Relaxed crystal structures

RbCoCrF6 (C2/m), relaxed in r2SCAN+U:
{"group": "C2/m", "cell": {"a": 12.654, "b": 7.224, "c": 7.286, "beta": 124.94}, "sites": [["Rb", "4i", 0.3884, 0, 0.6455], ["Co", "4e", 0.25, 0.25, 0], ["Cr", "2a", 0, 0, 0], ["Cr", "2c", 0, 0, 0.5], ["F", "4i", 0.0598, 0, 0.3095], ["F", "4i", 0.3306, 0, 0.0737], ["F", "8j", 0.1227, 0.1894, 0.079], ["F", "8j", 0.1227, 0.1894, 0.6665]]}

Rb3CoF6 (P21/c), relaxed in r2SCAN+U:
{"group": "P2_1/n", "cell": {"a": 6.377, "b": 6.347, "c": 9.032, "beta": 89.21}, "sites": [["Co", "2a", 0, 0, 0], ["Rb", "2d", 0, 0, 0.5], ["Rb", "4e", 0.5064, 0.9637, 0.2527], ["F", "4e", 0.0747, 0.0219, 0.2078], ["F", "4e", 0.7587, 0.171, 0.0369], ["F", "4e", 0.1698, 0.2427, 0.9558]]}

Rb3CoF6 (C2/m), no spin, relaxed in r2SCAN+U:
{"group": "C2/m", "cell": {"a": 10.723, "b": 6.15, "c": 6.405, "beta": 124.31}, "sites": [["Rb", "2a", 0, 0, 0], ["Rb", "4i", 0.2429, 0, 0.7382], ["Co", "2d", 0, 0.5, 0.5], ["F", "4i", 0.2981, 0, 0.2351], ["F", "8j", 0.0372, 0.2879, 0.3373]]}

Rb5Co2F12 (P4/m), relaxed in r2SCAN+U:
{"group": "P4/m", "cell": {"a": 6.185, "c": 8.919}, "sites": [["Co", "1a", 0, 0, 0], ["Co", "1d", 0.5, 0.5, 0.5], ["Rb", "1c", 0.5, 0.5, 0], ["Rb", "4i", 0, 0.5, 0.26], ["F", "4j", 0.2839, 0.1357, 0], ["F", "2g", 0, 0, 0.2106], ["F", "4k", 0.2951, 0.2989, 0.5], ["F", "2h", 0.5, 0.5, 0.2972]]}

Rb3CoF6 (C2/m), relaxed in r2SCAN+U:
{"group": "C2/m", "cell": {"a": 10.856, "b": 6.159, "c": 6.546, "beta": 123.69}, "sites": [["Rb", "2a", 0, 0, 0], ["Rb", "4i", 0.2411, 0, 0.7368], ["Co", "2d", 0, 0.5, 0.5], ["F", "4i", 0.2957, 0, 0.214], ["F", "8j", 0.0492, 0.2845, 0.3465]]}

Rb3CoF6 (C2/m), relaxed in r2SCAN+U:
{"group": "C2/m", "cell": {"a": 9.229, "b": 9.025, "c": 8.88, "beta": 90.69}, "sites": [["Rb", "2a", 0, 0, 0], ["Rb", "2d", 0, 0.5, 0.5], ["Rb", "8j", 0.2403, 0.2463, 0.7736], ["Co", "2b", 0, 0.5, 0], ["Co", "2c", 0, 0, 0.5], ["F", "4g", 0, 0.2859, 0], ["F", "4i", 0.2051, 0, 0.5323], ["F", "4i", 0.2878, 0, 0.9732], ["F", "4i", 0.4708, 0, 0.2068], ["F", "8j", 0.0145, 0.1523, 0.3462]]}

Rb5Co2F12 (P4/m), relaxed in r2SCAN+U:
{"group": "P4/m", "cell": {"a": 6.01, "c": 9.115}, "sites": [["Rb", "1a", 0, 0, 0], ["Rb", "4i", 0, 0.5, 0.2942], ["Co", "1b", 0, 0, 0.5], ["Co", "1c", 0.5, 0.5, 0], ["F", "2g", 0, 0, 0.2929], ["F", "2h", 0.5, 0.5, 0.1961], ["F", "4j", 0.2161, 0.409, 0], ["F", "4k", 0.2174, 0.782, 0.5]]}

Rb2Co3F12 (P-1), relaxed in r2SCAN+U:
{"group": "P-1", "cell": {"a": 6.86, "b": 7.132, "c": 7.182, "alpha": 61.15, "beta": 63.77, "gamma": 63.43}, "sites": [["Rb", "2i", 0.3587, 0.3759, 0.3714], ["Co", "1a", 0, 0, 0], ["Co", "1b", 0, 0, 0.5], ["Co", "1c", 0, 0.5, 0], ["F", "2i", 0.066, 0.677, 0.68], ["F", "2i", 0.0739, 0.8931, 0.2556], ["F", "2i", 0.0796, 0.2505, 0.8916], ["F", "2i", 0.2771, 0.8649, 0.878], ["F", "2i", 0.2925, 0.4245, 0.9803], ["F", "2i", 0.2937, 0.9773, 0.425]]}

RbCoF4 (P21/c), relaxed in r2SCAN+U:
{"group": "P2_1/c", "cell": {"a": 6.203, "b": 5.435, "c": 5.32, "beta": 91.13}, "sites": [["Co", "2a", 0, 0, 0], ["Rb", "2d", 0.5, 0, 0.5], ["F", "4e", 0.2909, -0.0515, 0.9925], ["F", "4e", 0.0454, 0.195, 0.3076]]}

Rb4Co3F12 (C2/m), relaxed in r2SCAN+U:
{"group": "C2/m", "cell": {"a": 10.101, "b": 5.816, "c": 10.07, "beta": 109.12}, "sites": [["Rb", "4i", 0.1388, 0, 0.409], ["Rb", "4i", 0.2908, 0, 0.8702], ["Co", "2a", 0, 0, 0], ["Co", "4i", 0.4167, 0, 0.2484], ["F", "4i", 0.2081, 0, 0.1227], ["F", "4i", 0.3909, 0, 0.6462], ["F", "8j", 0.0462, 0.259, 0.8799], ["F", "8j", 0.1238, 0.2608, 0.6517]]}
